Relaxed crystal structures

Ac3AlO6 (Cmc21), relaxed in r2SCAN:
{"group": "Cmc2_1", "cell": {"a": 9.683, "b": 12.178, "c": 5.801}, "sites": [["Ac", "8b", 0.1926, 0.1086, 0], ["Ac", "4a", 0, 0.3925, 0.0319], ["Al", "4a", 0, 0.1926, 0.4585], ["O", "8b", 0.3415, 0.0093, 0.2624], ["O", "8b", 0.1437, 0.2561, 0.3157], ["O", "4a", 0, 0.0545, 0.3538], ["O", "4a", 0, 0.2115, 0.7624]]}

Y3BO6 (Cmc21), relaxed in r2SCAN:
{"group": "Cmc2_1", "cell": {"a": 8.702, "b": 10.907, "c": 5.128}, "sites": [["Y", "8b", 0.1909, 0.1086, 0], ["Y", "4a", 0, 0.3944, 0.0447], ["B", "4a", 0, 0.1936, 0.4484], ["O", "8b", 0.3396, 0.0138, 0.2688], ["O", "8b", 0.1381, 0.2548, 0.3244], ["O", "4a", 0, 0.0632, 0.3465], ["O", "4a", 0, 0.2054, 0.7408]]}

Y3BO6 (Cmc21), relaxed in r2SCAN:
{"group": "Cmc2_1", "cell": {"a": 8.665, "b": 11.17, "c": 5.195}, "sites": [["Y", "8b", 0.1798, 0.0986, 0], ["Y", "4a", 0, 0.3984, 0.0447], ["B", "4a", 0, 0.2419, 0.4892], ["O", "8b", 0.3384, 0.0142, 0.2705], ["O", "8b", 0.1356, 0.2583, 0.3479], ["O", "4a", 0, 0.0202, 0.2662], ["O", "4a", 0, 0.232, 0.7586]]}

Ac3AlO6 (P21/c), relaxed in r2SCAN:
{"group": "P2_1/n", "cell": {"a": 5.933, "b": 6.012, "c": 8.574, "beta": 87.54}, "sites": [["Al", "2a", 0, 0, 0], ["Ac", "2d", 0, 0, 0.5], ["Ac", "4e", 0.5181, 0.959, 0.2524], ["O", "4e", 0.1068, 0.0405, 0.2183], ["O", "4e", 0.7438, 0.1856, 0.0555], ["O", "4e", 0.1781, 0.2645, 0.9348]]}

Ac3O3(BO3) (Cmc21), relaxed in r2SCAN:
{"group": "Cmc2_1", "cell": {"a": 9.433, "b": 12.493, "c": 5.677}, "sites": [["Ac", "8b", 0.1794, 0.1023, 0], ["Ac", "4a", 0, 0.3945, 0.0273], ["B", "4a", 0, 0.2456, 0.4767], ["O", "8b", 0.338, 0.0071, 0.2618], ["O", "8b", 0.1258, 0.2551, 0.3473], ["O", "4a", 0, 0.0078, 0.2605], ["O", "4a", 0, 0.2406, 0.7216]]}

Y3AlO6 (R-3), relaxed in r2SCAN:
{"group": "R-3", "cell": {"a": 9.245, "c": 10.576}, "sites": [["Y", "18f", 0.042, 0.2681, 0.2023], ["Al", "3a", 0, 0, 0], ["Al", "3b", 0, 0, 0.5], ["O", "18f", 0.0273, 0.1809, 0.8911], ["O", "18f", 0.0284, 0.1955, 0.4033]]}
